Relaxed surfaces of Rb2WO4 (Pnma)

Miller indices refer to the conventional cell with roughly a = 8.2 Å, b = 6.4 Å, c = 11.2 Å. A slab's termination, or an adsorbate's site, needn't be the most stable one. Unless it was free, the lattice is the bulk crystal's, which may come from another functional.

A (013) slab (64 O, 32 Rb and 16 W atoms), relaxed in r2SCAN with the first 48 atoms held:
112
Lattice="8.1535 0 0 0 22.2395 0 0 0 28.5655" pbc="T T F"
Rb 0.048 2.572 12.302
Rb 4.029 13.692 12.302
O 4.074 10.075 12.457
O 0.003 21.194 12.457
O 1.848 4.778 12.606
Rb 1.357 10.139 12.569
O 2.229 15.898 12.606
Rb 2.72 21.259 12.569
W 2.326 6.492 12.673
W 5.828 10.207 12.687
W 1.751 17.612 12.673
W 6.402 21.327 12.687
O 5.924 0.802 12.754
Rb 6.796 6.56 12.79
O 6.306 11.921 12.754
Rb 5.434 17.68 12.79
O 4.08 6.625 12.903
O 8.15 17.745 12.903
Rb 4.124 3.008 13.058
Rb 8.106 14.127 13.058
O 1.463 7.274 14.03
O 2.614 18.394 14.03
O 6.306 9.405 14.203
O 5.924 20.525 14.203
O 1.848 1.728 14.362
O 2.229 12.848 14.362
O 6.69 3.859 14.536
O 5.54 14.979 14.536
Rb 4.029 8.125 15.508
Rb 0.048 19.245 15.508
O 4.074 4.508 15.663
O 0.003 15.628 15.663
Rb 1.357 4.573 15.775
O 2.229 10.331 15.812
Rb 2.72 15.692 15.775
O 1.848 21.451 15.812
W 2.326 0.926 15.879
W 5.828 4.641 15.893
W 1.751 12.046 15.879
W 6.402 15.76 15.893
Rb 6.796 0.994 15.997
O 6.306 6.355 15.96
Rb 5.434 12.114 15.997
O 5.924 17.475 15.96
O 4.08 1.058 16.109
O 8.15 12.178 16.109
Rb 8.106 8.561 16.264
Rb 4.124 19.681 16.264
O 2.276 1.634 8.031
O 1.801 12.754 8.031
O 5.296 3.926 8.362
O 6.934 15.045 8.362
Rb 2.49 4.283 8.845
Rb 1.587 15.403 8.845
O 7.992 5.056 8.91
O 4.238 16.176 8.91
Rb 8.12 8.035 9.241
Rb 4.111 19.155 9.241
W 1.767 0.767 9.476
W 6.305 4.893 9.454
O 1.661 10.218 9.477
W 2.31 11.887 9.476
W 5.926 16.013 9.454
O 2.416 21.337 9.477
O 8.143 0.717 9.645
Rb 5.413 1.351 9.633
O 5.664 6.55 9.615
O 4.087 11.837 9.645
Rb 6.817 12.47 9.633
O 6.567 17.67 9.615
Rb 4.041 8.696 9.968
Rb 0.036 19.816 9.968
O 2.496 1.633 10.869
O 1.581 12.753 10.869
O 6.236 4.09 11.051
O 5.995 15.209 11.051
O 1.842 7.321 11.163
O 2.235 18.44 11.163
O 6.665 9.413 11.317
O 5.565 20.533 11.317
O 1.489 1.72 17.248
O 2.588 12.839 17.248
O 6.311 3.812 17.402
O 5.919 14.932 17.402
O 1.918 7.043 17.515
O 2.159 18.163 17.515
O 5.658 9.5 17.697
O 6.573 20.619 17.697
Rb 4.112 2.437 18.597
Rb 8.118 13.557 18.597
Rb 2.74 9.782 18.932
O 0.011 10.416 18.921
Rb 1.337 20.902 18.932
O 4.066 21.535 18.921
O 2.49 4.583 18.951
O 1.587 15.703 18.951
O 6.493 0.915 19.089
W 1.849 6.24 19.111
W 6.387 10.366 19.089
O 5.737 12.035 19.089
W 2.228 17.36 19.111
W 5.844 21.486 19.089
Rb 0.034 3.098 19.325
Rb 4.043 14.218 19.325
O 0.161 6.077 19.656
Rb 5.664 6.85 19.721
O 3.916 17.197 19.656
Rb 6.567 17.969 19.721
O 2.857 7.207 20.203
O 1.219 18.327 20.203
O 5.878 9.499 20.534
O 6.353 20.619 20.534

A (100) slab (32 O, 16 Rb and 8 W atoms), relaxed in r2SCAN:
56
Lattice="6.4238 0 0 0 11.0999 0 0 0 32.2133" pbc="T T F"
Rb 1.643 2.464 8.134
O 1.799 10.785 8.133
O 6.392 4.239 9.316
O 4.136 6.052 9.419
Rb 1.429 6.796 9.355
O 6.173 9.376 9.721
O 3.682 3.182 9.832
W 1.215 10.379 9.751
W 4.809 4.557 10.087
O 0.848 0.831 10.571
Rb 4.418 0.574 10.69
O 2.477 9.523 10.684
Rb 4.58 7.892 11.748
O 5.11 4.804 11.82
Rb 1.381 3.288 12.045
O 1.915 6.176 11.983
Rb 1.488 10.33 13.376
O 4.985 10.616 13.392
O 3.208 1.782 13.62
W 1.616 6.569 13.687
O 0.123 7.526 13.862
O 6.048 2.145 14.117
W 4.674 1.027 14.298
O 3.004 7.499 14.307
Rb 4.847 4.866 14.585
O 1.467 5.058 14.63
Rb 4.988 8.813 15.924
O 4.388 0.652 16.009
Rb 1.631 2.408 16.133
O 1.31 10.538 16.056
O 5.249 6.151 17.441
Rb 1.753 6.419 17.464
O 3.458 3.897 17.675
W 1.626 10.188 17.766
O 3.021 9.097 17.994
O 6.295 3.52 18.203
W 4.923 4.647 18.353
O 0.168 9.401 18.404
O 1.886 0.613 18.667
Rb 4.876 0.857 18.687
Rb 4.875 7.93 20.032
O 4.596 5.031 20.055
O 1.317 6.417 20.213
Rb 1.856 3.375 20.291
Rb 1.855 10.704 21.401
O 3.819 1.746 21.458
O 5.406 10.414 21.514
W 1.542 6.701 21.949
O 2.636 8.102 22.212
W 5.098 0.871 22.346
O 0.159 1.851 22.311
Rb 4.94 4.44 22.712
O 2.236 5.234 22.656
O 6.356 7.001 22.673
Rb 4.696 8.774 23.912
O 4.578 0.471 23.987

A (111) slab (48 O, 24 Rb and 12 W atoms), relaxed in r2SCAN with the first 32 atoms held:
84
Lattice="10.3801 0 0 3.9755 12.193 0 0 0 29.7884" pbc="T T F"
Rb 12.11 5.796 12.39
Rb 8.023 4.032 12.544
Rb 3.903 2.232 12.651
Rb 10.197 0.469 12.805
O 7.319 0.928 12.984
O 9.607 6.926 13.199
Rb 11.081 9.78 13.311
O 6.955 8.1 13.468
O 10.157 3.219 14.02
W 8.333 7.409 14.346
O 2.916 7.756 14.308
O 4.117 10.387 14.513
W 6.796 1.165 14.67
O 2.429 4.193 14.728
Rb 6.995 10.824 14.741
O 6.119 2.812 14.832
O 1.832 1.364 14.956
Rb 4.932 5.546 15.048
W 1.155 3.011 15.119
O 9.497 12.177 15.061
O 7.81 5.983 15.276
W 3.594 8.961 15.442
O 9.01 8.614 15.48
O 8.174 0.958 15.768
O 4.972 8.27 16.321
Rb 11.225 6.589 16.477
O 12.7 9.443 16.589
O 11.012 3.249 16.804
Rb 8.134 3.707 16.984
Rb 4.048 1.944 17.137
Rb 10.308 0.144 17.245
Rb 10.197 10.574 17.398
Rb 2.129 6.465 8.21
O 13.262 9.282 8.28
O 1.018 2.29 8.392
Rb 3.809 2.467 8.561
Rb 4.741 11.532 8.646
O 4.375 5.218 8.961
O 10.704 10.346 9.153
O 10.577 4.901 9.53
W 12.235 9.654 9.684
W 10.9 3.179 9.863
O 6.788 9.968 9.866
O 4.263 0.34 10.114
Rb 7.071 0.857 10.251
O 6.873 5.948 10.369
Rb 8.961 7.718 10.392
W 5.341 5.075 10.458
O 9.491 2.38 10.609
O 11.931 8.137 10.592
O 5.679 3.338 10.717
O 13.109 10.839 10.712
O 1.907 3.123 10.976
W 7.605 11.101 10.973
O 4.448 5.696 11.87
Rb 4.802 8.653 11.869
O 8.886 10.265 11.874
O 6.382 11.684 12.127
O 5.545 4.685 17.662
O 3.041 6.104 17.914
Rb 7.124 7.716 17.919
O 7.478 10.674 17.918
O 6.044 1.054 18.812
W 4.322 5.268 18.815
O 2.272 0.839 19.072
O 9.198 5.53 19.076
O 8.84 1.796 19.18
O 10.375 8.232 19.196
W 6.585 11.294 19.33
Rb 2.966 8.651 19.397
O 5.053 10.421 19.419
Rb 11.26 3.319 19.537
O 3.688 3.837 19.674
W 7.431 0.998 19.926
O 5.138 6.401 19.922
W 10.072 6.715 20.105
O 11.729 11.469 20.258
O 11.602 6.023 20.635
O 7.551 11.152 20.828
Rb 7.186 4.838 21.142
Rb 4.142 1.71 21.227
O 6.932 1.887 21.397
O 9.045 7.087 21.508
Rb 9.797 9.904 21.579
